Relaxed surfaces of SiNbAs (P4/nmm)

Miller indices refer to the conventional cell with roughly a = 3.5 Å, c = 7.9 Å. A slab's termination, or an adsorbate's site, needn't be the most stable one. Unless it was free, the lattice is the bulk crystal's, which may come from another functional.

A (001) slab (2 As, 2 Nb and 2 Si atoms), relaxed in RPBE:
6
Lattice="3.5281 0 0 0 3.5281 0 0 0 20.9845" pbc="T T F"
As 0 1.764 7.416
Nb 1.764 0 8.481
Si 0 0 10.492
Si 1.764 1.764 10.492
Nb 0 1.764 12.503
As 1.764 0 13.569

A (001) slab with H added as an adsorbate (4 As, 1 H, 4 Nb and 4 Si atoms), relaxed in RPBE with the first 8 atoms held:
13
Lattice="3.5281 3.5281 0 -3.5281 3.5281 0 0 0 20.9845" pbc="T T F"
As 0 1.764 6.166
As 0 5.292 6.166
Nb -1.764 3.528 7.231
Nb 1.764 3.528 7.231
Si 0 0 9.242
Si -1.764 1.764 9.242
Si 1.764 1.764 9.242
Si 0 3.528 9.242
Nb 0 1.764 11.255
Nb 0.002 5.291 11.255
As -1.764 3.528 12.271
As 1.764 3.529 12.43
H -1.762 3.526 13.796

A (001) slab with H added as an adsorbate (4 As, 1 H, 4 Nb and 4 Si atoms), relaxed in RPBE with the first 8 atoms held:
13
Lattice="3.5281 3.5281 0 -3.5281 3.5281 0 0 0 20.9845" pbc="T T F"
As 0 1.764 6.166
As 0 5.292 6.166
Nb -1.764 3.528 7.231
Nb 1.764 3.528 7.231
Si 0 0 9.242
Si -1.764 1.764 9.242
Si 1.764 1.764 9.242
Si 0 3.528 9.242
Nb 0.001 1.764 11.236
Nb 0 5.292 11.329
As -1.763 3.528 12.365
As 1.764 3.528 12.365
H 0 1.765 13.05

A (001) slab with OH added as an adsorbate (4 As, 1 H, 4 Nb, 1 O and 4 Si atoms), relaxed in RPBE with the first 8 atoms held:
14
Lattice="3.5281 3.5281 0 -3.5281 3.5281 0 0 0 20.9845" pbc="T T F"
As 0 1.764 6.166
As 0 5.292 6.166
Nb -1.764 3.528 7.231
Nb 1.764 3.528 7.231
Si 0 0 9.242
Si -1.764 1.764 9.242
Si 1.764 1.764 9.242
Si 0 3.528 9.242
Nb 0 1.763 11.251
Nb 0 5.293 11.251
As -1.763 3.528 12.268
As 1.759 3.528 12.453
O -1.863 3.528 14.119
H -0.952 3.528 14.468

A (001) slab with OH added as an adsorbate (4 As, 1 H, 4 Nb, 1 O and 4 Si atoms), relaxed in RPBE with the first 8 atoms held:
14
Lattice="3.5281 3.5281 0 -3.5281 3.5281 0 0 0 20.9845" pbc="T T F"
As 0 1.764 6.166
As 0 5.292 6.166
Nb -1.764 3.528 7.231
Nb 1.764 3.528 7.231
Si 0 0 9.242
Si -1.764 1.764 9.242
Si 1.764 1.764 9.242
Si 0 3.528 9.242
Nb -0.005 1.768 11.242
Nb 0.001 5.291 11.303
As -1.767 3.531 12.227
As 1.772 3.521 12.394
O 0.073 1.681 13.405
H -0.507 2.275 13.923
